Relaxed structures from a DFT study of the etch step (*Si)2(*SiH)SiH + CF2(g) → (*Si)(*SiH)SiH-CF2-*Si (CF2 inserting into the Si-Si back bond) on Si(100)-(2×1), with one H on each dimer atom

They can include metastable forms and reference structures, such as a clean host or a free molecule. Learned potentials proposed many of the starting structures, and made any amorphous part.

A slab (CF2H24Si56), relaxed in r2SCAN+rVV10 with the first 32 atoms held:
83
Lattice="10.8715 0 0 0 10.8715 0 0 0 25" pbc="T T F"
H 0.806 0.806 6.005
H 6.239 0.804 6
H 1.912 1.912 6.005
H 7.35 1.914 6
H 3.524 3.524 6.005
H 8.957 3.522 6
H 4.63 4.63 6.005
H 10.068 4.632 6
H 0.804 6.239 6
H 6.242 6.242 6.005
H 7.348 7.348 6.005
H 1.914 7.35 6
H 3.522 8.957 6
H 8.959 8.959 6.005
H 4.632 10.068 6
H 10.066 10.066 6.005
Si 0 0 6.928
Si 5.436 0 6.928
Si 2.718 2.718 6.928
Si 8.154 2.718 6.928
Si 0 5.436 6.928
Si 5.436 5.436 6.928
Si 2.718 8.154 6.928
Si 8.154 8.154 6.928
Si 4.077 1.359 8.287
Si 9.513 1.359 8.287
Si 1.359 4.077 8.287
Si 6.795 4.077 8.287
Si 4.077 6.795 8.287
Si 9.513 6.795 8.287
Si 1.359 9.513 8.287
Si 6.795 9.513 8.287
Si 8.132 0.023 9.643
Si 5.458 2.696 9.643
Si 10.849 2.74 9.643
Si 8.176 5.413 9.643
Si 2.695 5.461 9.644
Si 0.025 8.131 9.643
Si 5.411 8.177 9.644
Si 2.741 10.847 9.643
Si 1.358 1.356 10.918
Si 4.078 4.08 10.917
Si 6.792 6.794 10.917
Si 9.516 9.514 10.918
Si 6.793 1.357 11.081
Si 9.515 4.079 11.081
Si 1.364 6.8 11.086
Si 4.072 9.508 11.086
Si 2.718 2.718 12.227
Si 5.431 5.44 12.239
Si 8.154 8.154 12.227
Si 0.005 10.867 12.24
Si 8.154 2.718 12.476
Si 0.004 5.44 12.48
Si 2.718 8.154 12.501
Si 5.432 10.867 12.48
Si 9.586 1.286 13.717
Si 3.998 1.433 13.718
Si 1.437 4.003 13.718
Si 6.722 4.15 13.717
Si 4.153 6.719 13.746
Si 9.439 6.873 13.718
Si 6.869 9.434 13.718
Si 1.283 9.588 13.748
Si 2.202 0.526 14.943
Si 0.498 2.222 14.935
Si 4.937 3.214 14.935
Si 3.234 4.911 14.942
Si 7.657 5.935 14.935
Si 5.96 7.638 14.943
Si 10.346 8.67 14.943
Si 8.649 10.373 14.935
H 2.574 0.194 16.348
H 0.122 2.602 16.329
H 5.313 2.835 16.33
H 2.861 5.245 16.347
H 8.037 5.559 16.33
H 5.626 8.011 16.348
H 10.678 8.298 16.349
H 8.27 10.749 16.329
C 2.722 8.144 16.888
F 1.991 7.417 17.686
F 3.435 8.887 17.687

A slab (CF2H24Si56), relaxed in r2SCAN+rVV10 with the first 32 atoms held:
83
Lattice="10.8715 0 0 0 10.8715 0 0 0 25" pbc="T T F"
H 0.806 0.806 6.005
H 6.239 0.804 6
H 1.912 1.912 6.005
H 7.35 1.914 6
H 3.524 3.524 6.005
H 8.957 3.522 6
H 4.63 4.63 6.005
H 10.068 4.632 6
H 0.804 6.239 6
H 6.242 6.242 6.005
H 7.348 7.348 6.005
H 1.914 7.35 6
H 3.522 8.957 6
H 8.959 8.959 6.005
H 4.632 10.068 6
H 10.066 10.066 6.005
Si 0 0 6.928
Si 5.436 0 6.928
Si 2.718 2.718 6.928
Si 8.154 2.718 6.928
Si 0 5.436 6.928
Si 5.436 5.436 6.928
Si 2.718 8.154 6.928
Si 8.154 8.154 6.928
Si 4.077 1.359 8.287
Si 9.513 1.359 8.287
Si 1.359 4.077 8.287
Si 6.795 4.077 8.287
Si 4.077 6.795 8.287
Si 9.513 6.795 8.287
Si 1.359 9.513 8.287
Si 6.795 9.513 8.287
Si 8.132 0.022 9.643
Si 5.458 2.696 9.643
Si 10.85 2.743 9.642
Si 8.179 5.414 9.642
Si 2.694 5.459 9.646
Si 0.024 8.13 9.646
Si 5.411 8.175 9.642
Si 2.74 10.847 9.642
Si 1.359 1.359 10.915
Si 4.077 4.077 10.921
Si 6.795 6.795 10.914
Si 9.513 9.512 10.92
Si 6.795 1.359 11.08
Si 9.524 4.088 11.081
Si 1.359 6.795 11.091
Si 4.065 9.501 11.081
Si 0.003 0.002 12.233
Si 2.716 2.716 12.234
Si 5.438 5.438 12.233
Si 8.151 8.152 12.233
Si 8.164 2.728 12.465
Si 0.007 5.442 12.502
Si 2.711 8.147 12.502
Si 5.426 10.861 12.465
Si 9.591 1.3 13.709
Si 4 1.417 13.71
Si 1.442 3.997 13.738
Si 6.736 4.154 13.709
Si 4.157 6.713 13.738
Si 9.433 6.877 13.737
Si 6.854 9.435 13.709
Si 1.277 9.593 13.738
Si 2.212 0.509 14.95
Si 0.506 2.209 14.95
Si 4.968 3.186 14.912
Si 3.27 4.885 14.927
Si 7.645 5.942 14.949
Si 5.945 7.648 14.949
Si 10.321 8.705 14.927
Si 8.623 10.403 14.912
H 2.596 0.132 16.342
H 0.123 2.586 16.343
H 5.341 2.813 16.308
H 8.022 5.559 16.342
C 1.351 6.785 16.264
H 5.568 8.031 16.342
H 8.249 10.776 16.309
H 3.007 5.148 16.373
H 10.584 8.441 16.373
F 0.604 6.038 17.042
F 2.074 7.51 17.084

A slab (CF2H24Si56), relaxed in r2SCAN+rVV10 with the first 32 atoms held:
83
Lattice="10.8715 0 0 0 10.8715 0 0 0 25" pbc="T T F"
H 0.806 0.806 6.005
H 6.239 0.804 6
H 1.912 1.912 6.005
H 7.35 1.914 6
H 3.524 3.524 6.005
H 8.957 3.522 6
H 4.63 4.63 6.005
H 10.068 4.632 6
H 0.804 6.239 6
H 6.242 6.242 6.005
H 7.348 7.348 6.005
H 1.914 7.35 6
H 3.522 8.957 6
H 8.959 8.959 6.005
H 4.632 10.068 6
H 10.066 10.066 6.005
Si 0 0 6.928
Si 5.436 0 6.928
Si 2.718 2.718 6.928
Si 8.154 2.718 6.928
Si 0 5.436 6.928
Si 5.436 5.436 6.928
Si 2.718 8.154 6.928
Si 8.154 8.154 6.928
Si 4.077 1.359 8.287
Si 9.513 1.359 8.287
Si 1.359 4.077 8.287
Si 6.795 4.077 8.287
Si 4.077 6.795 8.287
Si 9.513 6.795 8.287
Si 1.359 9.513 8.287
Si 6.795 9.513 8.287
Si 8.131 0.022 9.643
Si 5.458 2.695 9.643
Si 10.849 2.743 9.644
Si 8.179 5.413 9.644
Si 2.693 5.459 9.644
Si 0.023 8.129 9.644
Si 5.414 8.176 9.643
Si 2.74 10.85 9.643
Si 1.36 1.363 10.918
Si 4.073 4.076 10.917
Si 6.798 6.796 10.917
Si 9.512 9.509 10.918
Si 6.797 1.361 11.08
Si 9.518 4.083 11.086
Si 1.353 6.789 11.086
Si 4.075 9.51 11.08
Si 0 0 12.227
Si 2.712 2.724 12.24
Si 5.436 5.436 12.226
Si 8.16 8.148 12.241
Si 5.436 0 12.474
Si 8.158 2.723 12.479
Si 0 5.436 12.504
Si 2.713 8.149 12.479
Si 9.591 1.285 13.717
Si 4.004 1.432 13.715
Si 6.721 4.156 13.716
Si 4.15 6.716 13.717
Si 6.867 9.44 13.715
Si 1.281 9.587 13.718
Si 1.435 4.002 13.75
Si 9.436 6.869 13.751
Si 2.221 0.496 14.935
Si 0.516 2.192 14.942
Si 4.942 3.214 14.932
Si 3.248 4.918 14.943
Si 7.624 5.952 14.943
Si 5.93 7.657 14.933
Si 10.354 8.681 14.942
Si 8.65 10.377 14.934
H 2.597 0.116 16.329
H 0.141 2.527 16.346
H 5.321 2.838 16.327
H 5.552 8.033 16.328
H 10.728 8.35 16.348
H 8.275 10.757 16.329
H 2.93 5.29 16.351
H 7.943 5.578 16.351
C 10.863 5.438 16.839
F 0.764 6.139 17.621
F 10.105 4.758 17.654

A slab (CF2H24Si56), relaxed in r2SCAN+rVV10 with the first 32 atoms held:
83
Lattice="10.8715 0 0 0 10.8715 0 0 0 25" pbc="T T F"
H 0.806 0.806 6.005
H 6.239 0.804 6
H 1.912 1.912 6.005
H 7.35 1.914 6
H 3.524 3.524 6.005
H 8.957 3.522 6
H 4.63 4.63 6.005
H 10.068 4.632 6
H 0.804 6.239 6
H 6.242 6.242 6.005
H 7.348 7.348 6.005
H 1.914 7.35 6
H 3.522 8.957 6
H 8.959 8.959 6.005
H 4.632 10.068 6
H 10.066 10.066 6.005
Si 0 0 6.928
Si 5.436 0 6.928
Si 2.718 2.718 6.928
Si 8.154 2.718 6.928
Si 0 5.436 6.928
Si 5.436 5.436 6.928
Si 2.718 8.154 6.928
Si 8.154 8.154 6.928
Si 4.077 1.359 8.287
Si 9.513 1.359 8.287
Si 1.359 4.077 8.287
Si 6.795 4.077 8.287
Si 4.077 6.795 8.287
Si 9.513 6.795 8.287
Si 1.359 9.513 8.287
Si 6.795 9.513 8.287
Si 8.13 0.025 9.639
Si 5.455 2.709 9.646
Si 10.844 2.747 9.645
Si 2.698 5.457 9.647
Si 0.039 8.119 9.639
Si 5.418 8.164 9.642
Si 2.738 10.851 9.623
Si 8.162 5.417 9.664
Si 1.353 1.345 10.898
Si 4.066 4.078 10.94
Si 9.518 9.498 10.887
Si 6.751 6.771 10.966
Si 4.082 9.524 11.042
Si 6.798 1.378 11.073
Si 9.524 4.091 11.101
Si 1.382 6.795 11.097
Si 10.851 0 12.208
Si 2.734 2.665 12.217
Si 8.186 8.127 12.205
Si 5.354 5.439 12.337
Si 5.453 10.854 12.439
Si 8.136 2.745 12.491
Si 0.039 5.434 12.514
Si 2.723 8.213 12.462
Si 6.946 9.474 13.647
Si 9.562 1.276 13.693
Si 4.014 1.368 13.7
Si 1.431 3.894 13.703
Si 9.457 6.867 13.733
Si 1.256 9.597 13.701
Si 6.695 4.164 13.775
Si 4.207 6.935 13.791
Si 2.203 0.479 14.931
Si 0.468 2.148 14.91
Si 6.07 7.768 14.942
Si 10.358 8.676 14.944
Si 8.669 10.381 14.921
Si 5.008 3.055 14.996
Si 7.662 5.968 14.96
C 3.221 6.218 15.324
F 1.934 6.776 15.332
Si 3.033 4.329 15.362
H 2.579 0.094 16.323
H 5.487 2.535 16.311
H 0.103 2.568 16.294
H 5.752 8.235 16.317
H 10.729 8.328 16.344
H 8.239 10.76 16.299
H 8.04 5.607 16.357
F 3.79 6.667 16.506
H 2.488 3.979 16.707

A slab (CF2H24Si56), relaxed in r2SCAN+rVV10 with the first 32 atoms held:
83
Lattice="10.8715 0 0 0 10.8715 0 0 0 25" pbc="T T F"
H 0.806 0.806 6.006
H 6.239 0.804 6
H 1.912 1.912 6.006
H 7.35 1.914 6
H 3.524 3.524 6.006
H 8.957 3.522 6
H 4.63 4.63 6.006
H 10.068 4.632 6
H 0.804 6.239 6
H 6.242 6.242 6.006
H 7.348 7.348 6.006
H 1.914 7.35 6
H 3.522 8.957 6
H 8.959 8.959 6.006
H 4.632 10.068 6
H 10.066 10.066 6.006
Si 0 0 6.928
Si 5.436 0 6.928
Si 2.718 2.718 6.928
Si 8.154 2.718 6.928
Si 0 5.436 6.928
Si 5.436 5.436 6.928
Si 2.718 8.154 6.928
Si 8.154 8.154 6.928
Si 4.077 1.359 8.287
Si 9.513 1.359 8.287
Si 1.359 4.077 8.287
Si 6.795 4.077 8.287
Si 4.077 6.795 8.287
Si 9.513 6.795 8.287
Si 1.359 9.513 8.287
Si 6.795 9.513 8.287
Si 8.128 0.024 9.639
Si 5.445 2.699 9.646
Si 10.862 2.736 9.643
Si 8.175 5.416 9.624
Si 2.697 5.456 9.647
Si 0.035 8.115 9.639
Si 5.407 8.181 9.646
Si 2.737 10.864 9.665
Si 4.075 4.088 10.94
Si 6.808 6.801 10.898
Si 9.527 9.507 10.887
Si 1.383 1.402 10.966
Si 9.502 4.072 11.042
Si 6.775 1.356 11.073
Si 1.359 6.772 11.098
Si 4.062 9.502 11.101
Si 5.488 5.42 12.217
Si 8.154 8.175 12.208
Si 0.028 10.839 12.205
Si 2.716 2.799 12.337
Si 8.171 2.701 12.438
Si 5.408 0.018 12.492
Si 10.813 5.431 12.463
Si 2.72 8.116 12.515
Si 9.552 1.208 13.646
Si 6.786 4.14 13.7
Si 4.26 6.724 13.703
Si 9.428 6.899 13.7
Si 6.878 9.464 13.693
Si 1.287 9.569 13.734
Si 3.99 1.459 13.776
Si 1.22 3.946 13.791
Si 0.383 2.084 14.941
Si 7.675 5.951 14.93
Si 6.006 7.686 14.91
Si 10.349 8.668 14.945
Si 8.644 10.357 14.92
Si 2.185 0.493 14.961
Si 5.1 3.147 14.996
C 1.939 4.93 15.324
F 1.375 6.215 15.338
Si 3.826 5.122 15.362
H 10.785 2.403 16.315
H 5.621 2.669 16.311
H 8.06 5.574 16.322
H 5.587 8.051 16.294
H 10.696 8.296 16.344
H 8.265 10.788 16.297
H 2.546 0.115 16.359
F 1.496 4.354 16.506
H 4.176 5.668 16.706
